Computed properties of LaCoPdP2 (P4/nmm)

The starting structure is a guess, made by putting other elements into another crystal's structure, and relaxing or resizing it with learned potentials.

r2SCAN: meta-GGA DFT (our DFT code), gave the structure
HSE06: hybrid DFT (our DFT code), at the r2SCAN geometry
PBEsol: plane-wave DFT (our DFT code), relaxed for itself
PET-OMat-S: machine-learned potential, relaxed for itself

Computing times, on virtual CPUs of a shared AMD EPYC server
Method | k-points | One run
r2SCAN (our DFT code) | 7×7×3 | 28 s on 1 CPU
r2SCAN (VASP) | 7×7×3 | not given
PBEsol (our DFT code) | 7×7×3 | 18 s on 1 CPU
TM (VASP) | 7×7×3 | not given
r2SCAN+rVV10 (our DFT code) | 7×7×3 | 26 s on 1 CPU
HSE06 (our DFT code) | 7×7×3 | 52 s on 4 CPUs
HSE12 (our DFT code) | 7×7×3 | 65 s on 4 CPUs
PET-OMat-S | n/a | under 1 s on 1 CPU
PBEsol+DMFT (w2dynamics) | 8×8×4 | not given
One run is the wall time to compute the 10-atom cell from scratch, at fixed geometry with those k-points, plus any analysis of its bands, orbitals and charges, which differs between methods. DMFT's k-points and times are for primitive cells, which can have fewer atoms, and one run covers its bands and all the iterations of its loop.

The properties listed below are for a state with no moment on Co. The formation energy's elemental references include orthorhombic P. HSE06 tends to make a metal's bands too wide and its moments too large, so a GGA is often nearer to measurement. The density of states is a broadened average over interpolated bands, and can be 20% or more from the value at the Fermi level itself.

The crystal is tetragonal (P4/nmm). Its primitive cell in POSCAR format:
LaCoPdP2
1.0
0 -4.1602 0
4.1602 0 0
0 0 9.3971
P Co Pd La
4 2 2 2
Direct
0 0 0.5
0.5 0.5 0.5
0 0.5 0.844
0.5 0 0.156
0 0.5 0.6012
0.5 0 0.3988
0 0 0
0.5 0.5 0
0 0.5 0.2614
0.5 0 0.7386

At 0 K, PBEsol finds no imaginary vibration at the zone centre.

Property | r2SCAN | HSE06 | PBEsol | PET-OMat-S
Formation energy (eV/atom) | −1.080 | n/a | −1.136 | −1.058
Volume per atom (Å³) | 16.26 | n/a | 15.74 | 16.34
Bulk modulus (GPa) | n/a | n/a | 157 | 134
Density of states at E_F (states/eV per atom) | 0.38 | 0.27 | 0.42 | n/a
Shear modulus (GPa) | n/a | n/a | 81 | 66
Debye temperature from elasticity (K) | n/a | n/a | 429 | 391
Highest phonon at Γ (cm⁻¹) | n/a | n/a | 373 | 353

It has no band gap in r2SCAN. It has none in HSE06 or HSE12 either. Dynamical mean-field theory (PBEsol+DMFT in w2dynamics; U = 7.3 eV and J = 0.88 eV on Co d; U = 5.1 eV and J = 0.7 eV on Pd d; a static U of 2 eV on P p; no 4f states) describes the paramagnet at 600 K. Such results depend on U and J, and some true Mott insulators stay metals. The paramagnet is a Fermi liquid. It has a mass enhancement of 1.1 and no large unscreened d moment.